Relaxed structures from a DFT study of Nb on W's site in free-standing monolayer 2H-WTe2

They can include metastable forms and reference structures, such as a clean host or a free molecule. Learned potentials proposed many of the starting structures, and made any amorphous part.

A slab (NbTe72W35, charge +2, net moment 1 μB), relaxed in r2SCAN+rVV10:
108
Lattice="21.2283 0 0 -10.6142 18.3843 0 0 0 20" pbc="T T F"
Te 3.537 2.04 8.194
Te 7.079 2.042 8.194
Te 10.611 2.043 8.189
Te 14.151 2.042 8.199
Te 17.697 2.035 8.225
Te -0.002 2.081 8.166
Te -1.776 5.125 8.176
Te 1.771 5.115 8.202
Te 5.308 5.107 8.195
Te 8.846 5.106 8.195
Te 12.385 5.105 8.202
Te 15.92 5.11 8.189
Te -3.539 8.172 8.202
Te 0 8.176 8.194
Te 3.539 8.178 8.188
Te 7.076 8.168 8.189
Te 10.614 8.172 8.201
Te 14.151 8.171 8.192
Te -5.306 11.234 8.202
Te -1.766 11.238 8.19
Te 1.764 11.235 8.187
Te 5.304 11.229 8.195
Te 8.845 11.234 8.201
Te 12.386 11.231 8.191
Te -7.065 14.285 8.186
Te -3.533 14.296 8.195
Te -0.004 14.295 8.188
Te 3.539 14.299 8.212
Te 7.061 14.285 8.175
Te 10.612 14.306 8.223
Te -8.811 17.341 8.163
Te 8.81 17.342 8.182
Te -5.299 17.36 8.207
Te -1.763 17.359 8.192
Te 1.764 17.363 8.198
Te 5.286 17.355 8.17
Nb 0.017 0.004 10
W 3.534 0.002 9.999
W 7.095 -0.001 9.998
W 10.61 0.007 9.998
W -1.75 3.112 9.998
W 1.772 3.063 9.996
W 5.307 3.062 9.996
W 8.847 3.063 9.997
W 12.375 3.054 9.999
W 15.911 3.08 9.999
W -0.017 6.132 9.995
W 3.545 6.145 9.995
W 7.076 6.13 9.996
W 10.613 6.127 9.999
W 14.159 6.134 9.999
W 17.69 6.119 9.998
W -1.765 9.204 9.997
W 1.772 9.198 9.995
W 5.311 9.186 9.996
W 8.834 9.189 9.999
W 12.39 9.194 10
W 15.913 9.188 9.999
W 3.529 12.238 9.997
W 10.625 12.241 10.001
W -3.528 12.255 9.999
W 0.002 12.257 9.997
W 7.067 12.263 9.999
W 14.146 12.255 10.001
W -8.804 15.318 10.001
W -5.306 15.303 10
W -1.763 15.318 9.998
W 1.749 15.319 9.997
W 5.331 15.337 9.999
W 8.791 15.298 10.001
W 7.024 18.34 10
W 3.546 18.375 9.999
Te 3.537 2.042 11.8
Te 7.078 2.042 11.8
Te 10.61 2.043 11.807
Te 14.151 2.041 11.799
Te 17.697 2.036 11.773
Te -0.001 2.083 11.83
Te -1.774 5.126 11.817
Te 1.771 5.116 11.788
Te 5.307 5.108 11.797
Te 8.844 5.106 11.8
Te 12.384 5.105 11.796
Te 15.921 5.111 11.808
Te -3.537 8.172 11.794
Te 0.002 8.175 11.797
Te 3.538 8.177 11.802
Te 7.074 8.167 11.805
Te 10.613 8.171 11.798
Te 14.151 8.17 11.808
Te -5.304 11.233 11.798
Te -1.764 11.237 11.805
Te 1.764 11.233 11.805
Te 5.303 11.228 11.799
Te 8.843 11.233 11.798
Te 12.386 11.23 11.811
Te -7.064 14.285 11.815
Te -3.532 14.296 11.803
Te -0.003 14.294 11.807
Te 3.538 14.298 11.783
Te 7.059 14.284 11.823
Te 10.612 14.306 11.779
Te -8.81 17.342 11.837
Te 8.809 17.342 11.819
Te -5.298 17.361 11.791
Te -1.763 17.359 11.804
Te 1.763 17.363 11.798
Te 5.285 17.355 11.828

A slab (NbTe72W35, charge +2, net moment 1 μB), relaxed in r2SCAN+rVV10:
108
Lattice="21.2283 0 0 -10.6142 18.3843 0 0 0 20" pbc="T T F"
Te 3.531 2.038 8.229
Te 7.081 2.042 8.195
Te 10.62 2.044 8.192
Te 14.15 2.044 8.192
Te 17.695 2.042 8.204
Te 0.003 2.085 8.181
Te -1.769 5.122 8.196
Te 1.776 5.131 8.167
Te 5.309 5.11 8.195
Te 8.846 5.107 8.204
Te 12.386 5.108 8.197
Te 15.924 5.108 8.203
Te -3.538 8.179 8.191
Te 0.002 8.173 8.207
Te 3.542 8.173 8.205
Te 7.081 8.174 8.192
Te 10.617 8.171 8.197
Te 14.155 8.172 8.195
Te -5.299 11.23 8.191
Te -1.764 11.237 8.194
Te 1.77 11.24 8.191
Te 5.304 11.234 8.196
Te 8.845 11.231 8.192
Te 12.386 11.236 8.203
Te -7.062 14.291 8.197
Te -3.534 14.298 8.207
Te 0.005 14.296 8.191
Te 3.534 14.296 8.192
Te 7.073 14.291 8.205
Te 10.616 14.302 8.203
Te -8.807 17.343 8.18
Te 8.813 17.344 8.153
Te -5.282 17.356 8.167
Te -1.764 17.364 8.205
Te 1.768 17.36 8.196
Te 5.299 17.363 8.204
W 10.622 0.008 10
W 14.141 0.007 10
W -1.774 3.087 10
W 1.757 3.137 10
W 5.324 3.073 10
W 8.852 3.053 10
W 12.385 3.064 10
W 15.915 3.057 10
W -3.534 6.147 10
W 0.021 6.115 10
W 3.53 6.117 10
W 7.071 6.138 10
W 10.62 6.131 10
W 14.153 6.133 10
W -5.305 9.193 10
W -1.777 9.2 10
W 1.773 9.209 10
W 5.319 9.194 10
W 8.847 9.193 10
W 12.388 9.189 10
W -7.057 12.248 10
W -3.534 12.245 10
W 7.076 12.241 10
W 0.004 12.258 10
W 3.534 12.257 10
W 10.606 12.254 10
W -8.829 15.304 10
W -5.306 15.344 10
W -1.752 15.314 10
W 1.768 15.315 10
W 5.293 15.312 10
W 8.843 15.33 10
W -7.019 18.336 10
W -3.551 18.382 10
W 7.083 18.375 10
Nb 10.592 18.37 10
Te 3.531 2.038 11.771
Te 7.081 2.042 11.805
Te 10.62 2.044 11.807
Te 14.15 2.044 11.808
Te 17.694 2.042 11.796
Te 0.003 2.085 11.82
Te -1.769 5.122 11.804
Te 1.777 5.131 11.833
Te 5.309 5.11 11.804
Te 8.846 5.107 11.795
Te 12.386 5.108 11.803
Te 15.924 5.108 11.797
Te -3.538 8.179 11.809
Te 0.002 8.174 11.793
Te 3.542 8.174 11.795
Te 7.081 8.174 11.807
Te 10.617 8.171 11.803
Te 14.155 8.172 11.805
Te -5.299 11.23 11.809
Te -1.764 11.237 11.806
Te 1.77 11.24 11.809
Te 5.304 11.234 11.804
Te 8.845 11.231 11.807
Te 12.386 11.235 11.797
Te -7.062 14.29 11.803
Te -3.534 14.298 11.793
Te 0.006 14.296 11.809
Te 3.534 14.296 11.808
Te 7.073 14.291 11.795
Te 10.616 14.302 11.797
Te -8.807 17.343 11.82
Te 8.813 17.344 11.847
Te -5.282 17.356 11.833
Te -1.764 17.364 11.795
Te 1.768 17.36 11.803
Te 5.299 17.363 11.795

A slab (NbTe72W35, charge +2, net moment 3 μB), relaxed in r2SCAN+rVV10:
108
Lattice="21.2283 0 0 -10.6142 18.3843 0 0 0 20" pbc="T T F"
Te 3.53 2.037 8.226
Te 7.08 2.041 8.199
Te 10.614 2.044 8.196
Te 14.156 2.043 8.207
Te 17.694 2.037 8.181
Te -0.007 2.092 8.202
Te -1.773 5.127 8.196
Te 1.776 5.142 8.163
Te 5.308 5.111 8.2
Te 8.844 5.106 8.194
Te 12.383 5.109 8.203
Te 15.922 5.107 8.205
Te -3.541 8.18 8.198
Te -0.002 8.177 8.207
Te 3.542 8.174 8.199
Te 7.077 8.17 8.195
Te 10.617 8.169 8.203
Te 14.153 8.172 8.188
Te -5.301 11.229 8.199
Te -1.765 11.238 8.188
Te 1.768 11.237 8.198
Te 5.306 11.231 8.195
Te 8.848 11.238 8.208
Te 12.383 11.236 8.205
Te -7.063 14.287 8.2
Te -3.535 14.295 8.207
Te 0 14.298 8.197
Te 3.54 14.299 8.208
Te 7.071 14.289 8.192
Te 10.612 14.305 8.18
Te -8.805 17.333 8.201
Te 8.789 17.331 8.156
Te -5.274 17.352 8.165
Te -1.765 17.364 8.201
Te 1.766 17.364 8.198
Te 5.296 17.363 8.188
W 10.615 0.005 10.002
W 17.658 0.01 10
W 5.318 3.069 10
W 8.848 3.067 10.002
W 12.378 3.062 10.001
W 15.948 3.052 10
W 19.423 3.091 9.999
W 1.767 3.154 9.999
W -3.538 6.142 10
W 0.019 6.121 10
W 3.527 6.127 10
W 7.081 6.13 10.001
W 10.606 6.123 10.002
W 14.154 6.143 10.002
W -1.776 9.21 10.001
W 1.775 9.198 10.001
W 5.311 9.192 10.001
W 8.841 9.188 10.002
W 12.396 9.187 10.002
W 15.912 9.186 10.002
W -7.066 12.248 10.002
W -3.526 12.243 10.002
W 3.54 12.247 10.001
W -0.006 12.254 10.001
W 7.065 12.258 10.001
W 10.618 12.286 10.001
W -5.303 15.341 10.002
W -1.762 15.321 10.002
W 1.761 15.325 10.001
W 5.32 15.331 10.001
W 8.842 15.29 10
W 12.384 15.279 10.001
W -7 18.336 10.001
Nb 10.557 18.349 10
W -3.545 18.377 10.001
W 3.54 18.374 10.001
Te 3.529 2.038 11.774
Te 7.079 2.042 11.803
Te 10.614 2.044 11.808
Te 14.157 2.043 11.795
Te 17.695 2.037 11.819
Te -0.007 2.092 11.796
Te -1.772 5.126 11.803
Te 1.776 5.141 11.836
Te 5.307 5.111 11.801
Te 8.843 5.106 11.809
Te 12.383 5.109 11.8
Te 15.923 5.106 11.796
Te -3.54 8.179 11.804
Te -0.002 8.176 11.794
Te 3.541 8.174 11.802
Te 7.077 8.17 11.807
Te 10.616 8.169 11.8
Te 14.154 8.171 11.816
Te -5.301 11.229 11.805
Te -1.765 11.237 11.815
Te 1.768 11.236 11.804
Te 5.306 11.231 11.807
Te 8.848 11.239 11.795
Te 12.383 11.237 11.799
Te -7.064 14.287 11.803
Te -3.535 14.295 11.796
Te 0 14.298 11.806
Te 3.54 14.299 11.794
Te 7.072 14.289 11.809
Te 10.611 14.306 11.821
Te -8.806 17.333 11.8
Te 8.789 17.331 11.844
Te -5.275 17.352 11.838
Te -1.765 17.364 11.803
Te 1.767 17.364 11.805
Te 5.297 17.363 11.813

A slab (NbTe72W35, charge +1, net moment 2 μB), relaxed in r2SCAN+rVV10:
108
Lattice="21.2283 0 0 -10.6142 18.3843 0 0 0 20" pbc="T T F"
Te 3.536 2.039 8.205
Te 7.08 2.043 8.199
Te 10.615 2.044 8.193
Te 14.153 2.041 8.197
Te 17.697 2.041 8.217
Te 0.003 2.082 8.173
Te -1.772 5.121 8.185
Te 1.773 5.119 8.196
Te 5.309 5.109 8.2
Te 8.846 5.107 8.194
Te 12.386 5.107 8.203
Te 15.924 5.11 8.196
Te -3.538 8.176 8.201
Te 0.003 8.175 8.201
Te 3.54 8.176 8.193
Te 7.078 8.171 8.194
Te 10.615 8.173 8.202
Te 14.152 8.171 8.19
Te -5.302 11.233 8.199
Te -1.765 11.237 8.19
Te 1.766 11.237 8.193
Te 5.305 11.232 8.197
Te 8.844 11.236 8.196
Te 12.387 11.234 8.196
Te -7.065 14.289 8.188
Te -3.532 14.298 8.2
Te 0.001 14.296 8.192
Te 3.536 14.298 8.202
Te 7.065 14.289 8.185
Te 10.618 14.304 8.215
Te -8.81 17.343 8.168
Te 8.811 17.343 8.178
Te -5.293 17.361 8.198
Te -1.763 17.361 8.193
Te 1.766 17.364 8.2
Te 5.293 17.358 8.183
W 10.611 0.006 9.998
W -1.758 3.101 9.999
W 1.772 3.085 9.998
W 5.309 3.063 9.998
W 8.851 3.067 9.998
W 12.384 3.056 9.998
W 15.913 3.072 9.998
W -3.534 6.13 9.998
W -0.006 6.128 9.998
W 3.539 6.14 9.998
W 7.082 6.131 9.998
W 10.61 6.127 9.998
W 14.16 6.136 9.998
W -1.767 9.204 9.998
W 1.775 9.2 9.997
W 5.309 9.188 9.997
W 8.839 9.196 9.998
W 12.393 9.193 9.998
W 15.912 9.189 9.998
W 3.533 12.249 9.997
W 10.617 12.245 9.998
W -7.072 12.256 9.998
W -3.527 12.251 9.998
W -0.002 12.256 9.998
W 7.072 12.258 9.997
W -8.811 15.315 10
W -5.307 15.314 9.998
W -1.759 15.321 9.998
W 1.76 15.318 9.998
W 5.312 15.325 9.997
W 8.812 15.304 9.999
Nb -10.604 18.382 10
W -7.062 18.373 9.999
W -3.524 18.382 9.998
W 3.541 18.38 9.998
W 7.043 18.36 9.999
Te 3.536 2.04 11.791
Te 7.08 2.043 11.797
Te 10.615 2.044 11.802
Te 14.153 2.041 11.8
Te 17.696 2.041 11.782
Te 0.003 2.084 11.824
Te -1.771 5.123 11.811
Te 1.773 5.12 11.8
Te 5.309 5.109 11.795
Te 8.846 5.107 11.802
Te 12.386 5.107 11.792
Te 15.923 5.11 11.801
Te -3.538 8.176 11.795
Te 0.003 8.175 11.794
Te 3.54 8.176 11.802
Te 7.077 8.171 11.801
Te 10.615 8.173 11.794
Te 14.152 8.171 11.806
Te -5.302 11.232 11.797
Te -1.765 11.237 11.805
Te 1.766 11.237 11.802
Te 5.305 11.232 11.797
Te 8.843 11.236 11.799
Te 12.387 11.234 11.8
Te -7.064 14.288 11.809
Te -3.532 14.298 11.796
Te 0.001 14.296 11.803
Te 3.537 14.298 11.793
Te 7.065 14.289 11.809
Te 10.616 14.304 11.782
Te -8.808 17.342 11.832
Te 8.811 17.341 11.821
Te -5.292 17.36 11.799
Te -1.763 17.361 11.802
Te 1.766 17.363 11.796
Te 5.292 17.357 11.813

A slab (NbTe72W35, charge +1), relaxed in r2SCAN+rVV10:
108
Lattice="21.2283 0 0 -10.6142 18.3843 0 0 0 20" pbc="T T F"
Te 3.544 2.04 8.199
Te 7.087 2.041 8.194
Te 10.614 2.04 8.196
Te 14.155 2.041 8.194
Te 17.708 2.034 8.228
Te 0.005 2.081 8.185
Te -1.768 5.13 8.169
Te 1.777 5.119 8.203
Te 5.311 5.104 8.206
Te 8.85 5.107 8.195
Te 12.39 5.104 8.204
Te 15.926 5.105 8.196
Te -3.533 8.17 8.205
Te 0.005 8.171 8.204
Te 3.545 8.178 8.189
Te 7.082 8.17 8.202
Te 10.617 8.167 8.194
Te 14.155 8.173 8.195
Te -5.298 11.231 8.193
Te -1.765 11.238 8.193
Te 1.773 11.234 8.201
Te 5.304 11.227 8.188
Te 8.85 11.235 8.204
Te 12.39 11.228 8.195
Te -7.07 14.292 8.214
Te -3.526 14.293 8.189
Te 0 14.294 8.193
Te 3.539 14.296 8.201
Te 7.072 14.289 8.209
Te 10.62 14.295 8.195
Te -8.806 17.342 8.153
Te 8.815 17.342 8.181
Te -5.296 17.362 8.211
Te -1.762 17.358 8.195
Te 1.773 17.36 8.207
Te 5.288 17.353 8.17
W 3.53 -0.001 10
W 7.095 0.005 9.999
W 10.614 -0.001 9.999
W 14.172 0 9.998
W 5.319 3.049 10
W -1.75 3.134 9.999
W 1.787 3.076 10
W 8.849 3.069 9.999
W 12.384 3.051 9.998
W 15.915 3.066 9.998
W -3.526 6.114 9.998
W -0.015 6.118 9.999
W 7.084 6.125 9.999
W 10.617 6.128 9.998
W 14.165 6.136 9.998
W 3.544 6.153 10
W -5.306 9.193 9.998
W -1.763 9.206 9.998
W 1.781 9.189 9.999
W 5.307 9.193 10
W 8.855 9.191 9.999
W 12.381 9.187 9.999
W -7.066 12.235 9.999
W 7.059 12.236 10
W -3.533 12.256 9.998
W 0.001 12.255 9.999
W 3.549 12.252 9.999
W 10.631 12.257 10
W -5.276 15.306 9.999
W -1.766 15.316 9.999
W 1.761 15.308 9.999
W 5.301 15.338 9.999
W 8.855 15.306 9.999
W 12.374 15.331 10
W 7.028 18.334 9.999
Nb -10.583 18.364 10
Te 3.544 2.041 11.801
Te 7.088 2.041 11.805
Te 10.615 2.04 11.801
Te 14.155 2.041 11.802
Te 17.707 2.034 11.769
Te 0.004 2.081 11.814
Te -1.769 5.13 11.829
Te 1.777 5.119 11.796
Te 5.311 5.104 11.793
Te 8.851 5.107 11.803
Te 12.39 5.104 11.791
Te 15.926 5.106 11.8
Te -3.534 8.17 11.791
Te 0.004 8.171 11.794
Te 3.544 8.179 11.81
Te 7.082 8.17 11.797
Te 10.618 8.166 11.803
Te 14.155 8.173 11.8
Te -5.297 11.23 11.804
Te -1.765 11.238 11.804
Te 1.773 11.234 11.797
Te 5.304 11.227 11.811
Te 8.85 11.235 11.795
Te 12.391 11.228 11.803
Te -7.07 14.292 11.785
Te -3.525 14.292 11.809
Te 0 14.294 11.804
Te 3.538 14.296 11.797
Te 7.072 14.289 11.789
Te 10.62 14.295 11.805
Te -8.807 17.342 11.847
Te 8.814 17.342 11.818
Te -5.295 17.362 11.789
Te -1.762 17.358 11.803
Te 1.773 17.36 11.791
Te 5.288 17.353 11.828

A slab (NbTe72W35, charge +1), relaxed in r2SCAN+rVV10:
108
Lattice="21.2283 0 0 -10.6142 18.3843 0 0 0 20" pbc="T T F"
Te 3.528 2.037 8.226
Te 7.079 2.044 8.196
Te 10.621 2.043 8.198
Te 14.149 2.044 8.197
Te 17.691 2.044 8.198
Te 0.002 2.084 8.178
Te -1.771 5.12 8.207
Te 1.775 5.132 8.172
Te 5.31 5.11 8.196
Te 8.846 5.107 8.205
Te 12.384 5.111 8.196
Te 15.925 5.107 8.205
Te -3.537 8.182 8.189
Te 0.003 8.176 8.203
Te 3.54 8.174 8.206
Te 7.079 8.176 8.199
Te 10.618 8.171 8.197
Te 14.154 8.172 8.203
Te -5.297 11.23 8.189
Te -1.765 11.236 8.201
Te 1.772 11.242 8.195
Te 5.306 11.235 8.198
Te 8.844 11.23 8.196
Te 12.384 11.238 8.205
Te -7.065 14.289 8.202
Te -3.533 14.3 8.204
Te 0.008 14.298 8.195
Te 3.533 14.295 8.192
Te 7.074 14.293 8.211
Te 10.616 14.3 8.2
Te -8.809 17.343 8.18
Te 8.813 17.344 8.156
Te -5.282 17.356 8.17
Te -1.765 17.363 8.204
Te 1.768 17.361 8.196
Te 5.303 17.364 8.214
W 7.066 0 9.998
W 10.619 0.001 10
W 14.138 0.005 10.001
W 17.705 0.006 10.001
W 1.755 3.132 9.998
W 5.316 3.072 9.998
W 8.852 3.055 9.999
W 12.387 3.073 10.001
W 15.918 3.054 10.001
W 19.45 3.071 9.999
W 0.022 6.127 9.999
W 3.535 6.118 9.999
W 7.072 6.138 10
W 10.618 6.131 10.001
W 14.152 6.125 10
W -3.541 6.158 10
W -5.3 9.197 10
W -1.772 9.191 10
W 1.77 9.209 10
W 5.31 9.196 10.001
W 8.853 9.191 10.001
W 12.383 9.193 10
W -7.053 12.242 9.999
W 7.076 12.243 10.002
W -3.54 12.253 9.999
W 0.004 12.259 10
W 3.539 12.259 10.002
W 10.601 12.257 10.001
W -8.837 15.305 9.999
W -5.302 15.341 9.998
W -1.754 15.314 9.999
W 1.773 15.321 10.001
W 5.287 15.307 10.002
W 8.851 15.329 10.001
W -7.021 18.338 9.997
Nb 10.591 18.374 9.998
Te 3.528 2.036 11.769
Te 7.078 2.044 11.8
Te 10.62 2.043 11.802
Te 14.149 2.044 11.805
Te 17.693 2.045 11.803
Te 0.003 2.084 11.819
Te -1.771 5.12 11.792
Te 1.776 5.13 11.825
Te 5.309 5.108 11.802
Te 8.845 5.106 11.794
Te 12.384 5.111 11.805
Te 15.925 5.107 11.796
Te -3.537 8.182 11.811
Te 0.003 8.175 11.797
Te 3.539 8.172 11.794
Te 7.079 8.175 11.803
Te 10.619 8.17 11.804
Te 14.155 8.172 11.797
Te -5.297 11.231 11.81
Te -1.766 11.236 11.798
Te 1.77 11.241 11.806
Te 5.305 11.234 11.805
Te 8.845 11.23 11.806
Te 12.385 11.239 11.795
Te -7.064 14.29 11.795
Te -3.534 14.3 11.794
Te 0.006 14.298 11.805
Te 3.532 14.295 11.811
Te 7.075 14.294 11.792
Te 10.617 14.301 11.8
Te -8.808 17.344 11.816
Te 8.815 17.346 11.844
Te -5.283 17.357 11.825
Te -1.767 17.364 11.793
Te 1.767 17.362 11.805
Te 5.304 17.365 11.789

A slab (NbTe72W35, net moment 1 μB), relaxed in r2SCAN+rVV10:
108
Lattice="21.2283 0 0 -10.6142 18.3843 0 0 0 20" pbc="T T F"
Te 3.538 2.04 8.204
Te 7.081 2.041 8.199
Te 10.613 2.04 8.2
Te 14.153 2.04 8.199
Te 17.702 2.036 8.226
Te 0.003 2.082 8.179
Te -1.77 5.125 8.182
Te 1.774 5.118 8.205
Te 5.308 5.105 8.206
Te 8.848 5.106 8.2
Te 12.387 5.104 8.207
Te 15.924 5.106 8.199
Te -3.535 8.172 8.206
Te 0.003 8.173 8.204
Te 3.542 8.177 8.194
Te 7.079 8.17 8.203
Te 10.616 8.169 8.2
Te 14.154 8.172 8.2
Te -5.3 11.232 8.198
Te -1.766 11.236 8.198
Te 1.771 11.234 8.202
Te 5.305 11.229 8.194
Te 8.848 11.236 8.206
Te 12.388 11.231 8.199
Te -7.069 14.291 8.208
Te -3.53 14.294 8.196
Te 0 14.295 8.197
Te 3.538 14.295 8.204
Te 7.07 14.29 8.204
Te 10.617 14.301 8.204
Te -8.811 17.344 8.163
Te 8.813 17.342 8.179
Te -5.298 17.361 8.208
Te -1.764 17.358 8.198
Te 1.769 17.36 8.206
Te 5.29 17.355 8.182
W 7.092 0 10
W 10.612 -0.002 10
W -1.754 3.116 10
W 1.778 3.077 10
W 5.313 3.056 10
W 8.846 3.066 10
W 12.383 3.054 10
W 15.913 3.068 10
W -3.532 6.122 10
W -0.011 6.127 10
W 3.542 6.147 10
W 7.081 6.126 10
W 10.614 6.128 10
W 14.16 6.132 10
W -5.306 9.193 10
W -1.765 9.201 10
W 1.777 9.191 10
W 5.306 9.194 10
W 8.85 9.191 10
W 12.383 9.19 10
W -7.068 12.243 10
W 7.062 12.244 10
W -3.533 12.254 10
W 0 12.256 10
W 3.543 12.25 10
W 10.626 12.256 10
W -8.839 15.323 10
W -5.289 15.309 10
W -1.765 15.316 10
W 1.763 15.311 10
W 5.303 15.331 10
W 8.839 15.307 10
W 7.039 18.345 10
Nb -10.598 18.376 10
W -7.076 18.38 10
W 3.546 18.381 10
Te 3.538 2.04 11.797
Te 7.081 2.041 11.802
Te 10.613 2.04 11.8
Te 14.153 2.04 11.801
Te 17.702 2.036 11.774
Te 0.003 2.082 11.822
Te -1.77 5.125 11.818
Te 1.774 5.118 11.796
Te 5.308 5.105 11.795
Te 8.848 5.106 11.801
Te 12.387 5.104 11.794
Te 15.924 5.106 11.801
Te -3.535 8.172 11.795
Te 0.003 8.173 11.796
Te 3.542 8.177 11.806
Te 7.079 8.17 11.797
Te 10.616 8.169 11.801
Te 14.154 8.172 11.8
Te -5.3 11.232 11.802
Te -1.766 11.236 11.803
Te 1.771 11.234 11.798
Te 5.305 11.229 11.807
Te 8.848 11.236 11.795
Te 12.388 11.232 11.802
Te -7.069 14.291 11.792
Te -3.53 14.294 11.804
Te 0 14.295 11.803
Te 3.538 14.295 11.796
Te 7.07 14.29 11.795
Te 10.617 14.302 11.796
Te -8.811 17.344 11.837
Te 8.813 17.342 11.821
Te -5.298 17.361 11.792
Te -1.764 17.358 11.802
Te 1.769 17.36 11.794
Te 5.29 17.355 11.819

A slab (NbTe72W35, charge +1), relaxed in HSE06:
108
Lattice="21.1208 0 0 -10.5604 18.2912 0 0 0 20" pbc="T T F"
Te 8.766 17.255 8.143
Te 3.509 2.026 8.242
Te 7.043 2.031 8.2
Te 10.566 2.033 8.2
Te 14.072 2.034 8.197
Te 17.595 2.03 8.195
Te -0.002 2.072 8.195
Te -1.763 5.094 8.213
Te 1.765 5.111 8.159
Te 5.28 5.085 8.199
Te 8.798 5.08 8.212
Te 12.319 5.083 8.199
Te 15.841 5.08 8.213
Te -3.524 8.14 8.191
Te -0.001 8.133 8.211
Te 3.521 8.13 8.216
Te 7.043 8.134 8.201
Te 10.562 8.127 8.2
Te 14.08 8.129 8.204
Te -5.273 11.17 8.191
Te -1.759 11.179 8.204
Te 1.759 11.185 8.198
Te 5.274 11.177 8.201
Te 8.796 11.169 8.196
Te 12.319 11.178 8.214
Te -7.029 14.216 8.208
Te -3.519 14.225 8.213
Te 0.006 14.224 8.198
Te 3.511 14.221 8.192
Te 7.039 14.219 8.221
Te 10.554 14.222 8.199
Te -8.766 17.25 8.196
Te -5.253 17.265 8.157
Te -1.76 17.276 8.214
Te 1.756 17.271 8.2
Te 5.275 17.278 8.224
W 10.567 0.005 10.001
W 14.059 0.011 10.002
W 17.632 0.008 10.001
W 8.805 3.034 10.001
W 15.835 3.03 10.001
W 1.74 3.143 9.999
W 5.297 3.061 10
W 12.321 3.056 10.001
W 19.334 3.052 10
W -3.522 6.128 10.001
W 0.032 6.086 10
W 3.505 6.074 10.001
W 7.03 6.107 10.001
W 10.563 6.099 10.002
W 14.074 6.096 10.001
W -5.277 9.148 10.001
W -1.772 9.145 10.001
W 5.287 9.149 10.002
W 8.806 9.143 10.002
W 12.318 9.139 10.002
W 1.757 9.163 10.001
W -7.015 12.18 10.001
W -3.526 12.183 10.001
W 0.002 12.197 10.002
W 3.516 12.198 10.002
W 7.04 12.171 10.002
W 10.539 12.195 10.001
W -1.745 15.233 10.001
W 1.762 15.239 10.002
W 5.252 15.224 10.002
W 12.317 15.212 10
W -5.281 15.277 10
W 8.816 15.265 10
W -6.966 18.228 9.999
W -3.548 18.287 10
Nb 10.509 18.261 9.999
Te 3.508 2.026 11.757
Te 7.042 2.03 11.8
Te 10.566 2.033 11.802
Te 14.072 2.034 11.805
Te 17.596 2.03 11.805
Te -0.002 2.071 11.802
Te -1.762 5.093 11.788
Te 1.765 5.11 11.841
Te 5.28 5.084 11.802
Te 8.798 5.079 11.79
Te 12.319 5.083 11.804
Te 15.841 5.08 11.789
Te -3.524 8.14 11.811
Te -0.001 8.132 11.791
Te 3.52 8.129 11.787
Te 7.043 8.133 11.803
Te 10.562 8.127 11.803
Te 14.081 8.129 11.798
Te -5.273 11.17 11.81
Te -1.759 11.178 11.798
Te 1.759 11.184 11.805
Te 5.274 11.177 11.803
Te 8.797 11.169 11.807
Te 12.32 11.178 11.788
Te -7.03 14.217 11.792
Te -3.52 14.225 11.788
Te 0.005 14.224 11.805
Te 3.511 14.221 11.812
Te 7.04 14.22 11.782
Te 10.555 14.223 11.802
Te -8.766 17.251 11.801
Te -5.254 17.265 11.842
Te -1.761 17.276 11.787
Te 1.756 17.271 11.803
Te 5.276 17.278 11.779
Te 8.768 17.256 11.857

A slab (NbTe72W35, net moment 1 μB), relaxed in HSE06:
108
Lattice="21.1208 0 0 -10.5604 18.2912 0 0 0 20" pbc="T T F"
Te 3.521 2.029 8.204
Te 7.045 2.033 8.202
Te 10.557 2.033 8.205
Te 14.078 2.03 8.205
Te 17.608 2.028 8.237
Te 0.002 2.071 8.193
Te -1.764 5.106 8.175
Te 1.762 5.095 8.208
Te 5.279 5.081 8.212
Te 8.801 5.083 8.205
Te 12.322 5.08 8.214
Te 15.841 5.085 8.204
Te -3.521 8.132 8.214
Te 0.002 8.134 8.212
Te 3.523 8.138 8.199
Te 7.04 8.13 8.209
Te 10.56 8.129 8.206
Te 14.078 8.133 8.205
Te -5.276 11.177 8.204
Te -1.759 11.182 8.203
Te 1.759 11.18 8.208
Te 5.275 11.173 8.2
Te 8.8 11.18 8.214
Te 12.322 11.174 8.203
Te -7.037 14.22 8.215
Te -3.514 14.223 8.201
Te -0.003 14.224 8.203
Te 3.518 14.224 8.214
Te 7.03 14.218 8.21
Te 10.564 14.227 8.207
Te -8.766 17.254 8.155
Te -5.273 17.276 8.214
Te -1.757 17.272 8.204
Te 1.758 17.275 8.214
Te 5.257 17.266 8.177
Te 8.767 17.253 8.193
W 7.055 0.005 10.002
W 10.555 0.003 10.003
W 5.284 3.039 10.001
W 12.318 3.038 10.004
W -1.747 3.122 10
W 1.778 3.064 10
W 8.8 3.052 10.003
W 15.825 3.058 10.003
W -3.509 6.087 10.002
W -0.02 6.092 10.001
W 3.52 6.119 10.002
W 7.044 6.098 10.003
W 10.557 6.099 10.004
W 14.088 6.105 10.004
W 1.769 9.147 10.003
W 5.277 9.148 10.004
W 8.802 9.143 10.004
W 12.318 9.144 10.004
W 15.835 9.149 10.003
W -1.758 9.158 10.003
W -3.516 12.195 10.003
W -0.003 12.196 10.004
W 3.524 12.187 10.004
W 7.022 12.185 10.004
W 10.572 12.196 10.003
W 14.084 12.179 10.003
W -5.264 15.234 10.002
W -1.759 15.24 10.003
W 1.75 15.236 10.004
W 8.796 15.219 10.002
W -8.801 15.254 10.001
W 5.276 15.263 10.004
W 6.984 18.245 10.002
Nb -10.524 18.268 10
W -7.051 18.288 10
W 3.534 18.287 10.003
Te 3.52 2.029 11.796
Te 7.044 2.033 11.801
Te 10.556 2.033 11.802
Te 14.079 2.03 11.802
Te 17.61 2.028 11.766
Te 0.003 2.07 11.807
Te -1.763 5.105 11.828
Te 1.762 5.093 11.794
Te 5.278 5.08 11.792
Te 8.8 5.082 11.802
Te 12.322 5.08 11.793
Te 15.842 5.084 11.802
Te -3.52 8.131 11.792
Te 0.001 8.132 11.793
Te 3.522 8.136 11.807
Te 7.04 8.13 11.799
Te 10.56 8.129 11.802
Te 14.079 8.133 11.802
Te -5.276 11.178 11.802
Te -1.76 11.182 11.804
Te 1.758 11.179 11.799
Te 5.275 11.173 11.808
Te 8.801 11.18 11.794
Te 12.323 11.175 11.803
Te -7.038 14.221 11.789
Te -3.515 14.224 11.804
Te -0.004 14.225 11.804
Te 3.518 14.225 11.795
Te 7.031 14.22 11.797
Te 10.565 14.229 11.798
Te -8.766 17.255 11.845
Te -5.274 17.277 11.787
Te -1.758 17.272 11.802
Te 1.758 17.275 11.793
Te 5.258 17.267 11.829
Te 8.769 17.254 11.809
